Relaxed surfaces of ScNbGe (P4/nmm)

Miller indices refer to the conventional cell with roughly a = 3.9 Å, c = 7.4 Å. A slab's termination, or an adsorbate's site, needn't be the most stable one. Unless it was free, the lattice is the bulk crystal's, which may come from another functional.

A (001) slab (2 Ge, 2 Nb and 2 Sc atoms), relaxed in RPBE:
6
Lattice="3.9586 0 0 0 3.9586 0 0 0 20.1765" pbc="T T F"
Sc 0.99 0.99 7.583
Ge 2.969 2.969 8.066
Nb 2.969 0.99 10.088
Nb 0.99 2.969 10.088
Ge 0.99 0.99 12.11
Sc 2.969 2.969 12.593

A (001) slab with O added as an adsorbate (4 Ge, 4 Nb, 1 O and 4 Sc atoms), relaxed in RPBE with the first 8 atoms held:
13
Lattice="3.9586 3.9586 0 -3.9586 3.9586 0 0 0 20.1765" pbc="T T F"
Sc 0.99 0.99 6.333
Sc 0.99 4.948 6.333
Ge -0.99 2.969 6.816
Ge 2.969 2.969 6.816
Nb -0.99 0.99 8.838
Nb -2.969 2.969 8.838
Nb 0.99 2.969 8.838
Nb -0.99 4.948 8.838
Ge 0.991 1.161 10.783
Ge 0.991 4.777 10.783
Sc -1.394 2.969 11.719
Sc -0.582 6.928 11.718
O -2.968 2.969 12.851

A (001) slab (4 Ge, 4 Nb and 4 Sc atoms), relaxed in RPBE with the first 8 atoms held:
12
Lattice="3.9586 3.9586 0 -3.9586 3.9586 0 0 0 20.1765" pbc="T T F"
Sc 0.99 0.99 6.333
Sc 0.99 4.948 6.333
Ge -0.99 2.969 6.816
Ge 2.969 2.969 6.816
Nb -0.99 0.99 8.838
Nb -2.969 2.969 8.838
Nb 0.99 2.969 8.838
Nb -0.99 4.948 8.838
Ge -2.968 4.948 10.859
Ge 0.991 4.949 10.859
Sc -0.988 2.969 11.337
Sc -0.988 6.928 11.336
